Relaxed point defects in Cs3TiS3 (Cmce)

Each is one defect in a periodic cell, named by the atoms that it adds and removes. Nearby atoms may have rearranged, and its site needn't be the most stable one. Unless it was free, the lattice is the bulk crystal's, which may come from another functional.

Ti in place of one Cs atom (Cs23S24Ti9, charge +1), relaxed in r2SCAN:
56
Lattice="9.6472 -3.7536 0 0 0 13.6829 -9.6472 -11.2607 0" pbc="T T T"
Ti 1.395 -7.588 0.04
Ti -1.525 -7.581 0.105
S 0.053 -13.732 0.931
S -0.048 -5.93 0.888
S 6.699 -4.906 1.424
S -6.614 -12.4 1.523
Cs -3.164 -12.509 1.617
Cs -6.253 -8.725 1.637
Cs 3.208 -4.797 1.646
S 2.696 -8.519 1.711
Cs -3.412 -4.79 1.698
S -2.747 -8.519 1.838
Cs 0.035 -10.618 2.635
Cs -0.007 -2.568 2.8
Cs -0.056 -6.482 4.283
Cs 6.068 -4.661 4.798
Cs -5.92 -12.232 4.912
S -7.566 -9.103 5.045
S -1.972 -12.804 5.074
Cs 3.437 -8.444 5.143
S -2.667 -4.292 5.09
S 2.516 -4.233 5.06
Cs -3.448 -8.539 5.244
Ti 0.054 -13.79 5.866
S 0.053 -9.591 5.904
S -0.115 -1.353 6.127
Ti 1.369 -11.355 6.788
Ti -1.262 -11.333 6.838
Ti -1.513 -3.266 6.802
Ti 1.367 -3.234 6.784
S -0.047 -4.886 7.658
S 0.041 -12.952 8.039
S 2.944 -10.386 8.244
S -2.804 -10.342 8.302
S 2.795 -2.556 8.448
S 6.721 -6.339 8.481
Cs 3.25 -6.114 8.506
Cs 6.287 -2.759 8.496
Cs -6.243 -10.273 8.597
Cs -3.298 -6.179 8.611
Cs 0.073 -8.479 9.353
Cs -0.037 -0.909 9.705
Cs -0.072 -4.774 11.176
Cs 0.035 -12.232 11.332
Cs -3.426 -10.183 11.817
Cs 3.362 -10.184 11.823
Cs 6.13 -6.574 11.929
S 7.053 -3.001 11.903
Cs 3.554 -2.816 11.901
S -6.903 -10.463 11.98
S 2.652 -6.672 11.983
S -2.843 -6.639 12.111
S -0.09 -9.198 12.859
S 0.089 -1.885 12.923
Ti 8.207 -3.995 13.632
Ti -8.073 -11.49 13.676

Ti in place of one Cs atom (Cs23S24Ti9, charge -1, atomic moments summing to 1.4 μB), loosely relaxed in r2SCAN:
56
Lattice="9.6472 -3.7536 0 0 0 13.6829 -9.6472 -11.2607 0" pbc="T T T"
Ti 1.422 -7.621 0.003
Ti -1.489 -7.615 0.076
S 0.036 -13.716 0.934
S -0.015 -5.993 0.924
S 6.677 -4.903 1.406
S -6.639 -12.429 1.491
S 2.766 -8.635 1.602
Cs -3.177 -12.532 1.656
Cs -6.297 -8.758 1.653
S -2.76 -8.613 1.75
Cs -3.336 -4.769 1.653
Cs 3.184 -4.81 1.656
Cs 0.04 -10.66 2.718
Cs -0.03 -2.498 2.86
Cs -0.099 -6.445 4.374
Cs 6.075 -4.598 4.818
Cs -6.126 -12.222 4.897
Cs 3.482 -8.728 5.04
S 2.498 -4.27 5.03
S -2.683 -4.239 5.038
S -2.068 -12.681 5.101
S -7.488 -9.017 5.069
Cs -3.439 -8.927 5.16
Ti 0.023 -13.754 5.889
S 0.072 -9.538 5.938
S -0.055 -1.287 6.106
Ti 1.388 -11.328 6.846
Ti 1.303 -3.263 6.78
Ti -1.459 -3.237 6.774
Ti -1.223 -11.309 6.895
S -0.088 -4.952 7.662
S 0.086 -12.915 8.107
S 2.978 -10.293 8.298
Cs 3.272 -6.149 8.349
S -2.78 -10.277 8.389
S 6.738 -6.26 8.462
Cs -3.279 -6.189 8.507
Cs 6.298 -2.682 8.477
S 2.779 -2.552 8.46
Cs -6.247 -10.254 8.571
Cs 0.092 -8.432 9.323
Cs -0.035 -0.879 9.635
Cs -0.038 -4.771 11.142
Cs 0.038 -12.224 11.323
Cs -3.415 -10.214 11.839
Cs 3.407 -10.211 11.804
Cs 6.145 -6.53 11.863
S 7.023 -2.943 11.905
Cs 3.525 -2.808 11.877
S -6.908 -10.444 11.98
S 2.671 -6.663 11.956
S -2.788 -6.622 12.086
S -0.061 -9.212 12.802
S 0.053 -1.892 12.876
Ti 8.205 -3.981 13.61
Ti -8.122 -11.493 13.656

Ti in place of one Cs atom (Cs23S24Ti9, charge -3), relaxed in r2SCAN:
56
Lattice="9.6472 -3.7536 0 0 0 13.6829 -9.6472 -11.2607 0" pbc="T T T"
Ti 1.409 -7.483 0.026
Ti -1.446 -7.474 0.059
S -0.003 -5.754 0.816
S 0.002 -13.59 0.917
S 6.776 -4.913 1.334
S 2.924 -1.137 1.426
Cs -6.375 -8.751 1.74
S -2.771 -8.397 1.748
S 2.703 -8.419 1.722
Cs -3.424 -4.801 1.736
Cs -3.228 -12.594 1.781
Cs 3.349 -4.818 1.751
Cs 0.001 -2.588 2.426
Cs -0.033 -10.425 2.733
Cs 0.048 -6.519 4.133
S -2.234 -12.258 5.03
S 2.247 -12.254 5.038
Cs -6.669 -12.218 4.973
Cs 6.588 -4.805 4.96
Cs 3.363 -8.613 5.147
Cs -3.514 -8.63 5.153
S -2.818 -4.944 5.184
S 2.956 -4.867 5.217
Ti 0.005 -12.959 5.74
S 0.026 -2.407 5.812
S -0.036 -9.204 6.088
Ti -1.422 -3.962 6.786
Ti 1.518 -3.925 6.801
Ti -1.363 -11.002 6.936
Ti 1.315 -11 6.938
S 0.062 -5.547 7.69
S -0.035 -12.655 8.051
S 6.953 -6.675 8.436
Cs 6.2 -2.441 8.384
S -3.01 -10.186 8.531
Cs 3.464 -6.577 8.541
S 2.718 -2.847 8.479
S 2.932 -10.204 8.583
Cs -6.397 -10.018 8.561
Cs -3.324 -6.586 8.583
Cs -0.057 -0.914 9.142
Cs 0.009 -8.482 9.532
Cs 0.028 -4.691 11.01
Cs 0.035 -12.138 11.284
Cs 6.27 -6.542 11.837
S 6.95 -2.819 11.836
Cs 3.461 -2.768 11.873
S -6.853 -10.246 11.986
Cs -3.404 -10.234 11.985
Cs 3.43 -10.209 12.005
S -2.744 -6.553 12.035
S 2.748 -6.599 12.004
S 0.065 -1.703 12.588
S -0.035 -9.177 12.936
Ti 8.228 -3.863 13.487
Ti -8.165 -11.347 13.566

Ti in place of one Cs atom (Cs23S24Ti9, charge -2, atomic moments summing to 0.6 μB), loosely relaxed in r2SCAN:
56
Lattice="9.6472 -3.7536 0 0 0 13.6829 -9.6472 -11.2607 0" pbc="T T T"
Ti -1.49 -7.619 0.066
S 0.031 -13.728 0.937
S -0.02 -6.008 0.947
S 6.672 -4.917 1.421
S 2.999 -1.18 1.495
Cs -3.184 -12.522 1.629
Cs -6.299 -8.751 1.623
S 2.776 -8.658 1.57
S -2.77 -8.658 1.704
Cs -3.328 -4.788 1.691
Cs 3.181 -4.813 1.68
Cs 0.047 -10.686 2.764
Cs -0.035 -2.48 2.915
Cs -0.092 -6.418 4.434
Cs 6.104 -4.585 4.85
Cs -6.156 -12.199 4.925
S -2.073 -12.665 5.023
S -7.51 -8.991 4.99
Cs 3.464 -8.845 5.036
S 2.499 -4.254 5.026
Cs -3.39 -9.036 5.128
S -2.681 -4.23 5.063
Ti 0.019 -13.629 5.927
S 0.061 -9.545 5.953
S -0.041 -1.218 6.117
Ti 1.399 -11.353 6.835
Ti -1.412 -3.223 6.8
Ti 1.286 -3.248 6.797
Ti -1.267 -11.34 6.889
S -0.066 -4.997 7.674
S 0.076 -12.85 8.14
S 3.028 -10.301 8.297
Cs 3.303 -6.14 8.31
S -2.852 -10.284 8.399
Cs -3.26 -6.188 8.449
S 6.779 -6.249 8.517
Cs 6.325 -2.667 8.476
S 2.79 -2.546 8.487
Cs -6.285 -10.235 8.551
Cs 0.086 -8.454 9.253
Cs -0.012 -0.856 9.632
Cs -0.049 -4.772 11.115
Cs 0.027 -12.229 11.343
Cs -3.427 -10.198 11.802
Cs 3.397 -10.194 11.756
Cs 6.147 -6.554 11.878
S 7.016 -2.956 11.926
Cs 3.525 -2.827 11.873
S -6.916 -10.462 11.986
S 2.68 -6.621 11.972
S -2.804 -6.602 12.1
S -0.055 -9.187 12.754
S 0.044 -1.908 12.888
Ti 8.199 -3.996 13.626
Ti -8.13 -11.507 13.661
Ti 1.424 -7.615 13.679

Ti in place of one S atom (Cs24S23Ti9, charge -2), loosely relaxed in r2SCAN:
56
Lattice="9.6472 -3.7536 0 0 0 13.6829 -9.6472 -11.2607 0" pbc="T T T"
Ti -1.446 -7.405 0
Ti -0.525 -13.395 0.122
S 0.053 -5.792 0.812
S 6.559 -4.993 1.638
Cs -6.175 -8.657 1.701
S 2.713 -8.446 1.672
Cs 3.228 -4.793 1.73
S -7.007 -12.015 1.765
S -2.698 -8.258 1.76
Cs -3.448 -4.762 1.834
Cs -3.739 -12.762 1.982
Cs -0.05 -2.75 2.537
Cs -0.081 -10.334 2.563
Cs 0.048 -14.077 3.924
Cs -0.055 -6.553 4.204
Cs -6.312 -12.281 5.139
Cs -3.397 -8.58 5.134
Cs 3.352 -8.552 5.082
S -6.872 -8.43 5.122
Cs 6.298 -4.77 5.121
S -2.781 -12.212 5.232
S 2.776 -4.713 5.184
S -2.802 -4.675 5.277
S 0.02 -9.596 5.971
S 0.033 -2.079 5.989
Ti -1.407 -11.265 6.847
Ti 1.463 -11.263 6.805
Ti -1.424 -3.698 6.885
Ti 1.471 -3.743 6.851
S 0.038 -12.959 7.606
S 0.005 -5.394 7.674
S 2.775 -10.335 8.502
Cs -6.141 -10.209 8.495
Cs 3.471 -6.423 8.524
S -2.655 -10.309 8.566
S 6.966 -6.502 8.602
Cs -3.388 -6.413 8.581
S 2.799 -2.843 8.551
Cs 6.349 -2.658 8.693
Cs 0.061 -8.34 9.434
Cs 0.124 -0.812 9.59
Cs 0.268 -11.984 10.829
Cs 0.098 -4.648 11.038
S -6.835 -10.363 11.806
S 2.762 -6.666 11.925
Cs 6.25 -6.616 12.045
S -2.763 -6.478 11.991
Cs 3.413 -10.276 12.066
Cs -3.338 -10.187 12.092
Cs 3.545 -2.574 12.06
S -2.45 -13.595 12.199
S -0.067 -9.113 12.825
S 0.047 -1.889 12.88
Ti -8.247 -11.257 13.518
Ti 1.436 -7.505 13.651
Ti 8.088 -4.024 13.681

Ti in place of one S atom (Cs24S23Ti9, charge -1, atomic moments summing to 0.4 μB), loosely relaxed in r2SCAN:
56
Lattice="9.6472 -3.7536 0 0 0 13.6829 -9.6472 -11.2607 0" pbc="T T T"
Ti -0.536 -13.375 0.131
S 0.048 -5.803 0.801
S 6.578 -4.977 1.647
Cs -6.191 -8.623 1.715
S 2.717 -8.45 1.654
S -2.714 -8.248 1.748
S -7.032 -11.97 1.779
Cs 3.229 -4.824 1.75
Cs -3.44 -4.764 1.852
Cs -3.74 -12.732 1.964
Cs -0.081 -10.291 2.625
Cs -0.028 -2.753 2.561
Cs 0.049 -14.077 4.009
Cs -0.061 -6.552 4.205
Cs -6.312 -12.27 5.141
Cs -3.388 -8.58 5.131
Cs 3.354 -8.554 5.073
S -6.852 -8.417 5.126
Cs 6.278 -4.773 5.13
S -2.782 -12.199 5.223
S 2.765 -4.714 5.185
S -2.798 -4.657 5.286
S 0.027 -9.603 5.987
S 0.033 -2.09 6.006
Ti -1.411 -11.264 6.839
Ti 1.479 -11.268 6.801
Ti -1.428 -3.703 6.9
Ti 1.479 -3.746 6.853
S 0.04 -12.959 7.575
S 0.012 -5.393 7.67
S 2.765 -10.348 8.511
Cs -6.121 -10.208 8.5
Cs 3.488 -6.438 8.517
S -2.641 -10.325 8.569
S 6.978 -6.505 8.613
Cs -3.391 -6.423 8.569
S 2.808 -2.866 8.55
Cs 6.354 -2.668 8.682
Cs 0.063 -8.335 9.433
Cs 0.142 -0.831 9.546
Cs 0.273 -11.972 10.763
Cs 0.091 -4.65 11.02
S -6.857 -10.39 11.82
S 2.757 -6.658 11.925
Cs 3.418 -10.265 12.047
Cs 6.238 -6.667 12.023
S -2.762 -6.481 11.993
Cs -3.351 -10.177 12.088
Cs 3.567 -2.607 12.058
S -2.449 -13.588 12.215
S -0.065 -9.112 12.83
S 0.049 -1.872 12.847
Ti -8.289 -11.245 13.525
Ti 1.441 -7.505 13.644
Ti -1.456 -7.412 13.679
Ti 8.066 -4.05 13.658

S in place of one Cs atom (Cs23S25Ti8, charge -1), loosely relaxed in r2SCAN:
56
Lattice="9.6472 -3.7536 0 0 0 13.6829 -9.6472 -11.2607 0" pbc="T T T"
Ti 8.093 -3.679 0.042
Ti -7.333 -10.435 0.367
S 0.093 -13.414 0.755
S 0.108 -5.764 0.759
S -5.982 -8.935 1.243
S 2.78 -1.145 1.398
S 3.112 -7.982 1.513
Cs 3.542 -4.589 1.695
S -1.97 -8.748 1.761
Cs -3.548 -5.706 1.815
Cs -3.411 -11.954 1.948
S 6.977 -4.287 1.909
Cs 1.01 -10.548 2.415
Cs -0.116 -2.814 2.499
Cs -0.063 -6.689 4.14
Cs -0.234 -13.935 4.272
Cs -3.596 -8.74 4.761
Cs -6.502 -12.223 4.912
Cs 3.318 -8.594 5.11
S 2.631 -4.648 5.056
S -2.872 -4.798 5.193
S -6.992 -8.497 5.345
Cs 6.1 -4.804 5.259
S -3.071 -12.248 5.466
S -0.12 -9.706 5.941
S -0.172 -2.107 5.934
Ti 1.355 -3.716 6.745
Ti -1.552 -3.806 6.831
Ti 1.329 -11.274 6.941
Ti -1.6 -11.236 6.962
S -0.025 -5.403 7.62
S -0.156 -12.908 7.766
Cs -6.23 -10.257 8.435
S 2.681 -2.745 8.38
Cs -3.502 -6.599 8.507
Cs 3.361 -6.408 8.477
S 2.628 -10.329 8.61
S 6.845 -6.676 8.584
S -2.761 -10.284 8.72
Cs 6.133 -2.627 8.748
Cs -0.03 -8.319 9.439
Cs -0.062 -0.899 9.452
Cs -0.197 -4.568 10.983
Cs -0.094 -12.079 11.086
S -6.993 -10.432 11.802
S 2.739 -6.187 11.786
Cs 3.126 -2.607 11.927
S -2.612 -6.764 12.049
Cs 3.487 -10.513 12.136
Cs -3.557 -10.116 12.244
Cs 5.994 -6.842 12.208
S 6.713 -2.634 12.264
S 0.445 -9.094 12.71
S -0.557 -1.687 12.82
Ti 1.679 -7.271 13.528
Ti -1.1 -7.615 13.649

S in place of one Cs atom (Cs23S25Ti8, charge -3), relaxed in r2SCAN:
56
Lattice="9.6472 -3.7536 0 0 0 13.6829 -9.6472 -11.2607 0" pbc="T T T"
Ti 8.315 -3.714 0.065
Ti -7.847 -10.826 0.216
S -0.056 -13.229 0.85
S 0.18 -5.774 0.771
S -6.162 -9.239 1.123
S -1.939 -8.708 1.627
S 3.184 -8.007 1.607
Cs -3.294 -5.381 1.714
S 2.766 -1.277 1.682
Cs -3.355 -12.229 1.759
Cs 3.605 -4.593 1.791
S 7.048 -4.591 1.819
Cs 1.127 -10.618 2.384
Cs -0.007 -2.891 2.565
Cs -4.214 -9.119 3.953
Cs -0.099 -13.984 4.212
Cs -0.206 -6.709 4.164
Cs -6.471 -12.38 5.023
Cs 3.29 -8.494 5.123
S 2.635 -4.782 5.208
Cs 6.179 -4.794 5.167
S -2.884 -4.657 5.19
S -3.033 -12.334 5.334
S -7.08 -8.368 5.397
S -0.228 -9.619 5.94
S -0.1 -2.107 6.011
Ti -1.696 -11.206 6.888
Ti 1.322 -3.794 6.857
Ti -1.56 -3.745 6.877
Ti 1.219 -11.157 6.97
S -0.14 -5.436 7.683
S -0.232 -12.828 7.776
Cs -6.368 -10.179 8.417
Cs -3.575 -6.629 8.37
S 2.598 -2.878 8.547
S -2.926 -10.317 8.64
S 2.548 -10.186 8.616
S 6.842 -6.591 8.616
Cs 3.336 -6.508 8.644
Cs 6.095 -2.665 8.694
Cs -0.231 -8.351 9.462
Cs -0.046 -0.783 9.613
Cs 0.032 -4.49 11.055
Cs -0.162 -11.99 11.171
S -7.163 -10.395 11.619
S -2.507 -6.744 11.955
S 2.98 -6.091 11.96
S 6.924 -2.915 12.047
Cs 3.354 -2.488 12.068
Cs 6.329 -6.465 12.23
Cs 3.532 -10.658 12.306
Cs -3.821 -10.058 12.363
S 0.611 -9.011 12.669
S 0.209 -1.497 12.983
Ti -1.009 -7.592 13.564
Ti 1.82 -7.236 13.588

S in place of one Cs atom (Cs23S25Ti8, charge -2, atomic moments summing to 0.8 μB), loosely relaxed in r2SCAN:
56
Lattice="9.6472 -3.7536 0 0 0 13.6829 -9.6472 -11.2607 0" pbc="T T T"
Ti 8.27 -3.73 0.043
Ti -7.644 -10.733 0.255
S -0.025 -13.303 0.81
S 0.177 -5.783 0.789
S -6.137 -9.185 1.154
S -1.973 -8.719 1.629
S 3.166 -8.041 1.59
S 2.818 -1.276 1.592
Cs -3.318 -5.409 1.741
Cs -3.375 -12.153 1.8
Cs 3.579 -4.628 1.784
S 7.033 -4.537 1.798
Cs 1.057 -10.593 2.392
Cs -0.001 -2.874 2.591
Cs -4.101 -9.025 4.119
Cs -0.212 -6.705 4.189
Cs -0.154 -13.966 4.253
Cs -6.489 -12.346 4.99
Cs 3.278 -8.512 5.116
S 2.61 -4.752 5.181
Cs 6.142 -4.796 5.175
S -2.892 -4.652 5.196
S -3.053 -12.287 5.351
S -7.091 -8.385 5.382
S -0.22 -9.621 5.965
S -0.114 -2.094 6.017
Ti 1.322 -3.775 6.848
Ti -1.686 -11.208 6.917
Ti -1.572 -3.738 6.883
Ti 1.223 -11.179 6.973
S -0.136 -5.413 7.688
S -0.23 -12.861 7.752
Cs -6.328 -10.202 8.41
Cs -3.57 -6.624 8.384
S 2.617 -2.855 8.522
S 2.543 -10.249 8.643
S 6.828 -6.575 8.612
Cs 3.324 -6.508 8.609
S -2.884 -10.329 8.693
Cs 6.109 -2.686 8.662
Cs -0.198 -8.333 9.459
Cs -0.037 -0.797 9.588
Cs -0.119 -12.012 11.116
Cs 0.018 -4.495 11.061
S -7.087 -10.427 11.662
S 2.939 -6.13 11.937
S -2.518 -6.72 11.967
Cs 3.37 -2.548 12.014
S 6.92 -2.924 12.055
Cs 6.267 -6.561 12.191
Cs 3.529 -10.609 12.261
Cs -3.738 -10.039 12.302
S 0.564 -9.036 12.681
S 0.104 -1.519 12.991
Ti -1.031 -7.586 13.575
Ti 1.792 -7.263 13.584
